Relaxed structures from a DFT study of atomic H adsorbed on Rh(111) precovered with 7.6 H per nm²

They can include metastable forms and reference structures, such as a clean host or a free molecule. Learned potentials proposed many of the starting structures, and made any amorphous part.

A slab (H12Rh100), relaxed in rev-vdW-DF2 with the first 50 atoms held:
112
Lattice="13.4753 0 0 -6.7377 11.67 0 0 0 22.5" pbc="T T F"
Rh 0 1.556 6
Rh 2.695 1.556 6
Rh 5.39 1.556 6
Rh 8.085 1.556 6
Rh 10.78 1.556 6
Rh -1.347 3.89 6
Rh 1.348 3.89 6
Rh 4.043 3.89 6
Rh 6.738 3.89 6
Rh 9.433 3.89 6
Rh -2.695 6.224 6
Rh 0 6.224 6
Rh 2.695 6.224 6
Rh 5.39 6.224 6
Rh 8.085 6.224 6
Rh -4.043 8.558 6
Rh -1.347 8.558 6
Rh 1.348 8.558 6
Rh 4.043 8.558 6
Rh 6.738 8.558 6
Rh -5.39 10.892 6
Rh -2.695 10.892 6
Rh 0 10.892 6
Rh 2.695 10.892 6
Rh 5.39 10.892 6
Rh 1.348 0.778 8.2
Rh 4.043 0.778 8.2
Rh 6.738 0.778 8.2
Rh 9.433 0.778 8.2
Rh 12.128 0.778 8.2
Rh 0 3.112 8.2
Rh 2.695 3.112 8.2
Rh 5.39 3.112 8.2
Rh 8.085 3.112 8.2
Rh 10.78 3.112 8.2
Rh -1.347 5.446 8.2
Rh 1.348 5.446 8.2
Rh 4.043 5.446 8.2
Rh 6.738 5.446 8.2
Rh 9.433 5.446 8.2
Rh -2.695 7.78 8.2
Rh 0 7.78 8.2
Rh 2.695 7.78 8.2
Rh 5.39 7.78 8.2
Rh 8.085 7.78 8.2
Rh -4.043 10.114 8.2
Rh -1.347 10.114 8.2
Rh 1.348 10.114 8.2
Rh 4.043 10.114 8.2
Rh 6.738 10.114 8.2
Rh 2.695 0.002 10.367
Rh 5.387 0.002 10.361
Rh 10.778 0.001 10.371
Rh 13.472 0.003 10.361
Rh -1.347 2.333 10.372
Rh 1.347 2.336 10.36
Rh 4.043 2.337 10.368
Rh 6.734 2.337 10.363
Rh 9.434 2.333 10.361
Rh -2.695 4.666 10.359
Rh -0.002 4.666 10.365
Rh 2.697 4.669 10.361
Rh 5.389 4.668 10.371
Rh 8.082 4.668 10.36
Rh -4.042 7.005 10.359
Rh -1.348 7.002 10.36
Rh 1.347 7.004 10.365
Rh 4.042 7.001 10.362
Rh 6.735 7.001 10.362
Rh -5.389 9.337 10.363
Rh -2.695 9.338 10.366
Rh -0.002 9.336 10.36
Rh 2.693 9.336 10.367
Rh 5.386 9.337 10.359
Rh 1.348 11.669 10.362
Rh 8.088 1.556 12.526
Rh 1.362 3.886 12.54
Rh 9.415 3.9 12.544
Rh -2.695 6.21 12.545
Rh 8.1 6.237 12.54
Rh 4.059 8.546 12.544
Rh -1.338 8.565 12.546
Rh 6.734 8.56 12.53
Rh -0.023 10.896 12.544
Rh 0.032 1.539 12.576
Rh 5.414 1.547 12.571
Rh 2.669 1.569 12.558
Rh 10.74 1.553 12.584
Rh -1.35 3.936 12.582
Rh 4.006 3.884 12.584
Rh 6.771 3.874 12.576
Rh -0.018 6.221 12.56
Rh 2.687 6.233 12.568
Rh 5.392 6.269 12.585
Rh -4.076 8.544 12.577
Rh 1.333 8.552 12.581
Rh -5.416 10.892 12.551
Rh -2.679 10.888 12.576
Rh 2.676 10.914 12.587
Rh 5.41 10.877 12.57
H 4.052 0.775 13.544
H 12.138 0.758 13.539
H 0.024 3.13 13.539
H 5.41 3.097 13.543
H 10.753 3.139 13.546
H 6.777 5.456 13.539
H -2.704 7.766 13.534
H -4.06 10.105 13.542
H 4.049 10.107 13.54
H 4.028 5.462 13.557
H 1.319 6.998 13.571
H 1.319 10.134 13.562

A slab (H12Rh100), relaxed in rev-vdW-DF2 with the first 50 atoms held:
112
Lattice="13.4753 0 0 -6.7377 11.67 0 0 0 22.5" pbc="T T F"
Rh 0 1.556 6
Rh 2.695 1.556 6
Rh 5.39 1.556 6
Rh 8.085 1.556 6
Rh 10.78 1.556 6
Rh -1.347 3.89 6
Rh 1.348 3.89 6
Rh 4.043 3.89 6
Rh 6.738 3.89 6
Rh 9.433 3.89 6
Rh -2.695 6.224 6
Rh 0 6.224 6
Rh 2.695 6.224 6
Rh 5.39 6.224 6
Rh 8.085 6.224 6
Rh -4.043 8.558 6
Rh -1.347 8.558 6
Rh 1.348 8.558 6
Rh 4.043 8.558 6
Rh 6.738 8.558 6
Rh -5.39 10.892 6
Rh -2.695 10.892 6
Rh 0 10.892 6
Rh 2.695 10.892 6
Rh 5.39 10.892 6
Rh 1.348 0.778 8.2
Rh 4.043 0.778 8.2
Rh 6.738 0.778 8.2
Rh 9.433 0.778 8.2
Rh 12.128 0.778 8.2
Rh 0 3.112 8.2
Rh 2.695 3.112 8.2
Rh 5.39 3.112 8.2
Rh 8.085 3.112 8.2
Rh 10.78 3.112 8.2
Rh -1.347 5.446 8.2
Rh 1.348 5.446 8.2
Rh 4.043 5.446 8.2
Rh 6.738 5.446 8.2
Rh 9.433 5.446 8.2
Rh -2.695 7.78 8.2
Rh 0 7.78 8.2
Rh 2.695 7.78 8.2
Rh 5.39 7.78 8.2
Rh 8.085 7.78 8.2
Rh -4.043 10.114 8.2
Rh -1.347 10.114 8.2
Rh 1.348 10.114 8.2
Rh 4.043 10.114 8.2
Rh 6.738 10.114 8.2
Rh 2.693 0 10.367
Rh 5.391 0 10.367
Rh 8.087 -0.001 10.368
Rh -1.348 2.333 10.36
Rh 1.348 2.333 10.362
Rh 4.043 2.333 10.361
Rh 6.737 2.334 10.361
Rh 9.433 2.334 10.36
Rh -2.697 4.671 10.368
Rh -0.002 4.668 10.361
Rh 2.696 4.667 10.366
Rh 5.39 4.667 10.367
Rh 8.087 4.668 10.369
Rh -1.35 7.004 10.36
Rh 1.348 7.001 10.36
Rh 4.042 7 10.362
Rh 6.737 7 10.361
Rh 9.431 7.001 10.367
Rh -2.697 9.338 10.361
Rh 0 9.339 10.361
Rh 2.696 9.335 10.366
Rh 5.39 9.334 10.368
Rh 8.083 9.337 10.363
Rh 4.041 11.666 10.362
Rh 6.736 11.668 10.368
Rh 10.781 1.536 12.541
Rh -0.022 1.582 12.549
Rh 8.1 1.583 12.545
Rh -0.026 6.232 12.543
Rh 1.336 8.534 12.546
Rh 6.747 8.537 12.547
Rh -1.334 8.576 12.545
Rh 2.689 1.59 12.573
Rh 5.39 1.589 12.575
Rh -1.323 3.895 12.551
Rh 1.334 3.873 12.552
Rh 4.036 3.869 12.554
Rh 6.731 3.866 12.556
Rh 9.416 3.873 12.582
Rh -2.672 6.224 12.573
Rh 8.079 6.248 12.574
Rh 2.686 6.255 12.577
Rh 5.385 6.253 12.574
Rh 4.038 8.535 12.553
Rh -4.057 8.587 12.553
Rh -5.377 10.879 12.578
Rh -2.699 10.866 12.553
Rh -0.021 10.876 12.578
Rh 2.695 10.913 12.581
Rh 5.382 10.913 12.579
H 1.336 0.797 13.537
H 4.043 0.788 13.536
H 6.748 0.793 13.536
H 10.789 3.095 13.537
H 9.44 5.449 13.542
H 1.324 5.456 13.535
H 4.037 5.46 13.541
H 6.737 5.46 13.543
H -2.679 7.793 13.538
H 1.328 10.097 13.544
H 6.752 10.103 13.545
H 4.041 10.133 13.553

A slab (H12Rh100), relaxed in rev-vdW-DF2 with the first 50 atoms held:
112
Lattice="13.4753 0 0 -6.7377 11.67 0 0 0 22.5" pbc="T T F"
Rh 0 1.556 6
Rh 2.695 1.556 6
Rh 5.39 1.556 6
Rh 8.085 1.556 6
Rh 10.78 1.556 6
Rh -1.347 3.89 6
Rh 1.348 3.89 6
Rh 4.043 3.89 6
Rh 6.738 3.89 6
Rh 9.433 3.89 6
Rh -2.695 6.224 6
Rh 0 6.224 6
Rh 2.695 6.224 6
Rh 5.39 6.224 6
Rh 8.085 6.224 6
Rh -4.043 8.558 6
Rh -1.347 8.558 6
Rh 1.348 8.558 6
Rh 4.043 8.558 6
Rh 6.738 8.558 6
Rh -5.39 10.892 6
Rh -2.695 10.892 6
Rh 0 10.892 6
Rh 2.695 10.892 6
Rh 5.39 10.892 6
Rh 1.348 0.778 8.2
Rh 4.043 0.778 8.2
Rh 6.738 0.778 8.2
Rh 9.433 0.778 8.2
Rh 12.128 0.778 8.2
Rh 0 3.112 8.2
Rh 2.695 3.112 8.2
Rh 5.39 3.112 8.2
Rh 8.085 3.112 8.2
Rh 10.78 3.112 8.2
Rh -1.347 5.446 8.2
Rh 1.348 5.446 8.2
Rh 4.043 5.446 8.2
Rh 6.738 5.446 8.2
Rh 9.433 5.446 8.2
Rh -2.695 7.78 8.2
Rh 0 7.78 8.2
Rh 2.695 7.78 8.2
Rh 5.39 7.78 8.2
Rh 8.085 7.78 8.2
Rh -4.043 10.114 8.2
Rh -1.347 10.114 8.2
Rh 1.348 10.114 8.2
Rh 4.043 10.114 8.2
Rh 6.738 10.114 8.2
Rh 2.695 0.001 10.361
Rh 5.389 0.002 10.36
Rh 8.086 0 10.361
Rh 10.778 0.001 10.371
Rh 13.47 0.003 10.361
Rh -1.348 2.333 10.372
Rh 1.346 2.336 10.36
Rh 4.044 2.338 10.368
Rh 6.734 2.337 10.363
Rh 9.434 2.335 10.361
Rh -0.002 4.666 10.364
Rh 2.697 4.669 10.361
Rh 5.389 4.668 10.372
Rh 8.081 4.67 10.361
Rh 10.779 4.667 10.361
Rh -1.349 7.001 10.36
Rh 1.347 7.003 10.366
Rh 4.042 7.001 10.361
Rh 6.735 7 10.369
Rh 9.43 7.001 10.366
Rh -2.696 9.334 10.359
Rh 0 9.336 10.359
Rh 2.694 9.336 10.368
Rh 5.387 9.336 10.359
Rh 8.084 9.334 10.363
Rh 8.087 1.553 12.526
Rh 1.362 3.884 12.537
Rh 9.418 3.902 12.543
Rh 4.061 8.544 12.542
Rh -1.343 8.574 12.541
Rh -5.388 10.895 12.529
Rh -2.701 10.875 12.544
Rh -0.022 10.901 12.545
Rh 0.03 1.538 12.578
Rh 5.411 1.541 12.571
Rh 2.668 1.552 12.556
Rh 10.739 1.552 12.584
Rh -1.348 3.936 12.583
Rh 4.003 3.88 12.583
Rh 6.767 3.868 12.574
Rh -2.685 6.211 12.55
Rh -0.019 6.222 12.56
Rh 2.685 6.232 12.57
Rh 8.1 6.212 12.571
Rh 5.379 6.26 12.587
Rh -4.048 8.592 12.577
Rh 1.331 8.553 12.579
Rh 6.722 8.584 12.553
Rh 2.676 10.913 12.587
Rh 5.413 10.882 12.569
H 4.045 0.756 13.536
H 12.136 0.761 13.541
H 0.028 3.127 13.54
H 5.404 3.088 13.543
H 10.754 3.136 13.546
H 6.766 5.438 13.545
H -2.685 7.798 13.536
H 8.081 7.8 13.539
H 4.054 10.106 13.536
H 4.019 5.458 13.564
H 1.319 6.995 13.569
H 1.317 10.13 13.562

A slab (H12Rh100), relaxed in rev-vdW-DF2 with the first 50 atoms held:
112
Lattice="13.4753 0 0 -6.7377 11.67 0 0 0 22.5" pbc="T T F"
Rh 0 1.556 6
Rh 2.695 1.556 6
Rh 5.39 1.556 6
Rh 8.085 1.556 6
Rh 10.78 1.556 6
Rh -1.347 3.89 6
Rh 1.348 3.89 6
Rh 4.043 3.89 6
Rh 6.738 3.89 6
Rh 9.433 3.89 6
Rh -2.695 6.224 6
Rh 0 6.224 6
Rh 2.695 6.224 6
Rh 5.39 6.224 6
Rh 8.085 6.224 6
Rh -4.043 8.558 6
Rh -1.347 8.558 6
Rh 1.348 8.558 6
Rh 4.043 8.558 6
Rh 6.738 8.558 6
Rh -5.39 10.892 6
Rh -2.695 10.892 6
Rh 0 10.892 6
Rh 2.695 10.892 6
Rh 5.39 10.892 6
Rh 1.348 0.778 8.2
Rh 4.043 0.778 8.2
Rh 6.738 0.778 8.2
Rh 9.433 0.778 8.2
Rh 12.128 0.778 8.2
Rh 0 3.112 8.2
Rh 2.695 3.112 8.2
Rh 5.39 3.112 8.2
Rh 8.085 3.112 8.2
Rh 10.78 3.112 8.2
Rh -1.347 5.446 8.2
Rh 1.348 5.446 8.2
Rh 4.043 5.446 8.2
Rh 6.738 5.446 8.2
Rh 9.433 5.446 8.2
Rh -2.695 7.78 8.2
Rh 0 7.78 8.2
Rh 2.695 7.78 8.2
Rh 5.39 7.78 8.2
Rh 8.085 7.78 8.2
Rh -4.043 10.114 8.2
Rh -1.347 10.114 8.2
Rh 1.348 10.114 8.2
Rh 4.043 10.114 8.2
Rh 6.738 10.114 8.2
Rh 0 0.003 10.36
Rh 2.695 0.001 10.361
Rh 5.39 0 10.364
Rh 10.779 -0.001 10.363
Rh -1.346 2.333 10.367
Rh 1.349 2.336 10.366
Rh 4.043 2.337 10.364
Rh 6.735 2.337 10.361
Rh 9.431 2.333 10.361
Rh -0.001 4.667 10.363
Rh 2.697 4.669 10.362
Rh 5.389 4.668 10.371
Rh 8.08 4.67 10.363
Rh 10.779 4.668 10.361
Rh -1.349 7.003 10.361
Rh 1.348 7.003 10.366
Rh 4.042 7.001 10.363
Rh 6.735 7 10.369
Rh 9.43 7.001 10.366
Rh -2.696 9.334 10.362
Rh -0.001 9.336 10.361
Rh 2.694 9.335 10.367
Rh 5.388 9.335 10.36
Rh 8.084 9.334 10.362
Rh 1.348 11.669 10.361
Rh 8.095 1.564 12.526
Rh 1.357 3.897 12.545
Rh 9.417 3.899 12.546
Rh -2.687 6.205 12.549
Rh 4.064 8.548 12.546
Rh -1.345 8.56 12.54
Rh -5.389 10.876 12.546
Rh 5.405 10.909 12.543
Rh -0.023 1.539 12.582
Rh 10.763 1.536 12.551
Rh 2.703 1.561 12.551
Rh 5.392 1.551 12.572
Rh -1.35 3.921 12.578
Rh 3.999 3.868 12.58
Rh 6.766 3.866 12.579
Rh -0.018 6.22 12.56
Rh 2.687 6.234 12.572
Rh 8.099 6.211 12.573
Rh 5.378 6.261 12.585
Rh -4.046 8.589 12.578
Rh 1.333 8.554 12.578
Rh 6.717 8.584 12.551
Rh -2.712 10.889 12.557
Rh -0.008 10.896 12.574
Rh 2.689 10.923 12.584
H 1.347 0.755 13.543
H 0.003 3.128 13.541
H 10.765 3.117 13.535
H 6.763 5.439 13.546
H -2.684 7.788 13.538
H 8.075 7.806 13.537
H 4.062 10.125 13.534
H 5.388 3.093 13.556
H 4.025 5.455 13.558
H 1.319 6.993 13.569
H 1.344 10.127 13.572
H -1.375 11.662 13.568

A slab (H13Rh100), relaxed in rev-vdW-DF2 with the first 50 atoms held:
113
Lattice="13.4753 0 0 -6.7377 11.67 0 0 0 20" pbc="T T F"
Rh 0 1.556 6
Rh 2.695 1.556 6
Rh 5.39 1.556 6
Rh 8.085 1.556 6
Rh 10.78 1.556 6
Rh -1.347 3.89 6
Rh 1.348 3.89 6
Rh 4.043 3.89 6
Rh 6.738 3.89 6
Rh 9.433 3.89 6
Rh -2.695 6.224 6
Rh 0 6.224 6
Rh 2.695 6.224 6
Rh 5.39 6.224 6
Rh 8.085 6.224 6
Rh -4.043 8.558 6
Rh -1.347 8.558 6
Rh 1.348 8.558 6
Rh 4.043 8.558 6
Rh 6.738 8.558 6
Rh -5.39 10.892 6
Rh -2.695 10.892 6
Rh 0 10.892 6
Rh 2.695 10.892 6
Rh 5.39 10.892 6
Rh 1.348 0.778 8.2
Rh 4.043 0.778 8.2
Rh 6.738 0.778 8.2
Rh 9.433 0.778 8.2
Rh 12.128 0.778 8.2
Rh 0 3.112 8.2
Rh 2.695 3.112 8.2
Rh 5.39 3.112 8.2
Rh 8.085 3.112 8.2
Rh 10.78 3.112 8.2
Rh -1.347 5.446 8.2
Rh 1.348 5.446 8.2
Rh 4.043 5.446 8.2
Rh 6.738 5.446 8.2
Rh 9.433 5.446 8.2
Rh -2.695 7.78 8.2
Rh 0 7.78 8.2
Rh 2.695 7.78 8.2
Rh 5.39 7.78 8.2
Rh 8.085 7.78 8.2
Rh -4.043 10.114 8.2
Rh -1.347 10.114 8.2
Rh 1.348 10.114 8.2
Rh 4.043 10.114 8.2
Rh 6.738 10.114 8.2
Rh 2.694 0.002 10.367
Rh 5.391 0.001 10.36
Rh 8.085 0.001 10.371
Rh 10.778 -0.001 10.368
Rh 1.347 2.335 10.359
Rh 4.043 2.337 10.36
Rh 6.739 2.334 10.366
Rh 9.431 2.332 10.36
Rh 12.127 2.332 10.36
Rh -0.002 4.666 10.365
Rh 2.696 4.668 10.366
Rh 5.389 4.671 10.368
Rh 8.083 4.669 10.359
Rh 10.779 4.667 10.366
Rh -1.35 6.999 10.361
Rh 1.346 6.999 10.359
Rh 4.042 7.002 10.367
Rh 6.736 7.003 10.368
Rh 9.43 7.002 10.367
Rh -5.392 9.338 10.368
Rh -2.699 9.337 10.359
Rh 0 9.337 10.361
Rh 2.693 9.338 10.361
Rh 5.389 9.336 10.36
Rh -6.737 11.669 10.367
Rh 2.705 1.582 12.544
Rh 9.418 3.87 12.548
Rh 1.342 8.542 12.539
Rh -1.356 8.559 12.523
Rh 4.022 8.587 12.549
Rh -2.677 10.895 12.549
Rh 5.361 1.54 12.564
Rh -0.003 1.592 12.573
Rh 8.083 1.591 12.58
Rh 10.775 1.587 12.567
Rh -1.353 3.87 12.552
Rh 1.34 3.867 12.551
Rh 4.022 3.877 12.577
Rh 6.756 3.91 12.552
Rh -2.691 6.247 12.577
Rh 5.397 6.22 12.578
Rh 8.06 6.206 12.572
Rh -0.007 6.253 12.573
Rh 2.682 6.25 12.57
Rh -4.016 8.558 12.571
Rh 6.726 8.59 12.574
Rh -5.407 10.894 12.585
Rh -0.039 10.865 12.579
Rh 2.714 10.87 12.581
Rh 5.39 10.868 12.551
H 1.352 0.804 13.544
H 6.705 0.766 13.539
H 9.438 0.798 13.544
H 12.127 0.792 13.534
H 5.38 3.103 13.538
H 9.42 5.439 13.539
H -1.347 5.458 13.547
H 1.344 5.466 13.542
H 4.036 5.452 13.546
H 5.378 7.796 13.544
H 8.088 7.783 13.533
H -4.031 10.111 13.55
H 1.345 10.081 13.544

A slab (H13Rh100), relaxed in rev-vdW-DF2 with the first 50 atoms held:
113
Lattice="13.4753 0 0 -6.7377 11.67 0 0 0 20" pbc="T T F"
Rh 0 1.556 6
Rh 2.695 1.556 6
Rh 5.39 1.556 6
Rh 8.085 1.556 6
Rh 10.78 1.556 6
Rh -1.347 3.89 6
Rh 1.348 3.89 6
Rh 4.043 3.89 6
Rh 6.738 3.89 6
Rh 9.433 3.89 6
Rh -2.695 6.224 6
Rh 0 6.224 6
Rh 2.695 6.224 6
Rh 5.39 6.224 6
Rh 8.085 6.224 6
Rh -4.043 8.558 6
Rh -1.347 8.558 6
Rh 1.348 8.558 6
Rh 4.043 8.558 6
Rh 6.738 8.558 6
Rh -5.39 10.892 6
Rh -2.695 10.892 6
Rh 0 10.892 6
Rh 2.695 10.892 6
Rh 5.39 10.892 6
Rh 1.348 0.778 8.2
Rh 4.043 0.778 8.2
Rh 6.738 0.778 8.2
Rh 9.433 0.778 8.2
Rh 12.128 0.778 8.2
Rh 0 3.112 8.2
Rh 2.695 3.112 8.2
Rh 5.39 3.112 8.2
Rh 8.085 3.112 8.2
Rh 10.78 3.112 8.2
Rh -1.347 5.446 8.2
Rh 1.348 5.446 8.2
Rh 4.043 5.446 8.2
Rh 6.738 5.446 8.2
Rh 9.433 5.446 8.2
Rh -2.695 7.78 8.2
Rh 0 7.78 8.2
Rh 2.695 7.78 8.2
Rh 5.39 7.78 8.2
Rh 8.085 7.78 8.2
Rh -4.043 10.114 8.2
Rh -1.347 10.114 8.2
Rh 1.348 10.114 8.2
Rh 4.043 10.114 8.2
Rh 6.738 10.114 8.2
Rh 2.695 -0.001 10.361
Rh 5.392 0.001 10.361
Rh 8.087 -0.001 10.367
Rh 10.778 0.001 10.371
Rh 13.472 0.002 10.36
Rh 1.343 2.337 10.359
Rh 4.043 2.336 10.361
Rh 6.737 2.336 10.367
Rh 9.432 2.334 10.361
Rh 12.126 2.334 10.372
Rh -0.003 4.667 10.369
Rh 2.692 4.67 10.358
Rh 5.389 4.669 10.366
Rh 8.081 4.67 10.362
Rh 10.779 4.667 10.361
Rh -1.348 7.002 10.36
Rh 1.348 7.004 10.368
Rh 4.04 7.005 10.36
Rh 6.737 7.003 10.366
Rh 9.43 7.005 10.37
Rh -5.39 9.335 10.368
Rh -2.696 9.335 10.368
Rh 0.002 9.337 10.36
Rh 2.695 9.337 10.374
Rh 5.387 9.337 10.36
Rh 2.694 1.555 12.527
Rh 4.014 3.892 12.548
Rh 9.409 3.902 12.542
Rh -2.683 6.203 12.546
Rh -1.326 8.557 12.546
Rh -2.688 10.919 12.546
Rh 0.032 1.543 12.572
Rh 5.358 1.547 12.573
Rh 10.739 1.55 12.586
Rh 8.105 1.57 12.551
Rh -1.361 3.927 12.585
Rh 1.366 3.875 12.567
Rh 6.751 3.885 12.576
Rh -0.031 6.24 12.557
Rh 2.717 6.209 12.565
Rh 5.366 6.235 12.556
Rh 8.094 6.211 12.573
Rh 1.312 8.547 12.582
Rh 4.076 8.538 12.573
Rh -4.045 8.565 12.614
Rh 6.714 8.571 12.552
Rh -5.4 10.918 12.552
Rh -0.031 10.879 12.57
Rh 2.687 10.922 12.587
Rh 5.417 10.88 12.563
H 6.716 0.775 13.535
H 12.145 0.759 13.537
H 0.023 3.11 13.544
H 5.37 3.107 13.541
H 10.749 3.134 13.549
H 1.358 5.439 13.533
H -2.679 7.767 13.544
H 2.711 7.757 13.539
H 4.069 10.114 13.54
H 6.747 5.434 13.552
H 8.078 7.782 13.553
H -4.039 10.143 13.552
H 1.313 10.11 13.553

A slab (H13Rh100), relaxed in rev-vdW-DF2 with the first 50 atoms held:
113
Lattice="13.4753 0 0 -6.7377 11.67 0 0 0 20" pbc="T T F"
Rh 0 1.556 6
Rh 2.695 1.556 6
Rh 5.39 1.556 6
Rh 8.085 1.556 6
Rh 10.78 1.556 6
Rh -1.347 3.89 6
Rh 1.348 3.89 6
Rh 4.043 3.89 6
Rh 6.738 3.89 6
Rh 9.433 3.89 6
Rh -2.695 6.224 6
Rh 0 6.224 6
Rh 2.695 6.224 6
Rh 5.39 6.224 6
Rh 8.085 6.224 6
Rh -4.043 8.558 6
Rh -1.347 8.558 6
Rh 1.348 8.558 6
Rh 4.043 8.558 6
Rh 6.738 8.558 6
Rh -5.39 10.892 6
Rh -2.695 10.892 6
Rh 0 10.892 6
Rh 2.695 10.892 6
Rh 5.39 10.892 6
Rh 1.348 0.778 8.2
Rh 4.043 0.778 8.2
Rh 6.738 0.778 8.2
Rh 9.433 0.778 8.2
Rh 12.128 0.778 8.2
Rh 0 3.112 8.2
Rh 2.695 3.112 8.2
Rh 5.39 3.112 8.2
Rh 8.085 3.112 8.2
Rh 10.78 3.112 8.2
Rh -1.347 5.446 8.2
Rh 1.348 5.446 8.2
Rh 4.043 5.446 8.2
Rh 6.738 5.446 8.2
Rh 9.433 5.446 8.2
Rh -2.695 7.78 8.2
Rh 0 7.78 8.2
Rh 2.695 7.78 8.2
Rh 5.39 7.78 8.2
Rh 8.085 7.78 8.2
Rh -4.043 10.114 8.2
Rh -1.347 10.114 8.2
Rh 1.348 10.114 8.2
Rh 4.043 10.114 8.2
Rh 6.738 10.114 8.2
Rh 1.346 2.335 10.349
Rh 4.043 2.333 10.359
Rh 6.738 2.332 10.351
Rh 9.434 2.331 10.36
Rh 12.126 2.334 10.359
Rh -2.695 4.67 10.365
Rh -0.001 4.668 10.366
Rh 2.694 4.67 10.366
Rh 5.388 4.672 10.36
Rh 8.087 4.671 10.36
Rh -4.043 7.004 10.368
Rh -1.349 7.002 10.361
Rh 1.348 7.002 10.361
Rh 4.042 7.004 10.366
Rh 6.737 7.005 10.369
Rh -2.697 9.337 10.369
Rh -0.001 9.334 10.369
Rh 2.696 9.337 10.371
Rh 5.389 9.337 10.37
Rh 8.084 9.335 10.368
Rh -4.042 11.667 10.368
Rh -1.349 11.665 10.369
Rh 1.348 11.665 10.369
Rh 4.04 11.668 10.374
Rh 6.735 11.669 10.36
Rh 0.026 1.578 12.538
Rh 2.673 1.592 12.543
Rh 5.415 1.587 12.542
Rh 8.053 1.586 12.542
Rh 1.343 3.855 12.549
Rh 6.733 3.883 12.52
Rh -1.353 8.534 12.549
Rh 10.777 1.609 12.578
Rh -1.353 3.867 12.553
Rh 4.048 3.866 12.551
Rh 9.42 3.869 12.55
Rh -2.692 6.245 12.578
Rh 2.684 6.244 12.577
Rh 5.401 6.196 12.571
Rh 8.064 6.197 12.572
Rh -0.003 6.251 12.573
Rh 1.343 8.531 12.551
Rh -4.032 8.554 12.576
Rh 4.025 8.552 12.576
Rh 6.736 8.576 12.581
Rh -5.421 10.911 12.551
Rh -2.704 10.905 12.612
Rh -0.007 10.906 12.58
Rh 2.683 10.896 12.611
Rh 5.426 10.892 12.576
H 4.045 0.822 13.536
H 9.41 0.82 13.543
H 12.157 0.805 13.534
H 1.345 5.448 13.539
H 4.05 5.426 13.545
H 9.418 5.428 13.544
H -1.345 5.453 13.545
H 5.388 7.769 13.544
H 8.083 7.768 13.547
H -4.063 10.129 13.555
H -1.354 10.114 13.556
H 1.342 10.112 13.56
H 4.054 10.112 13.553
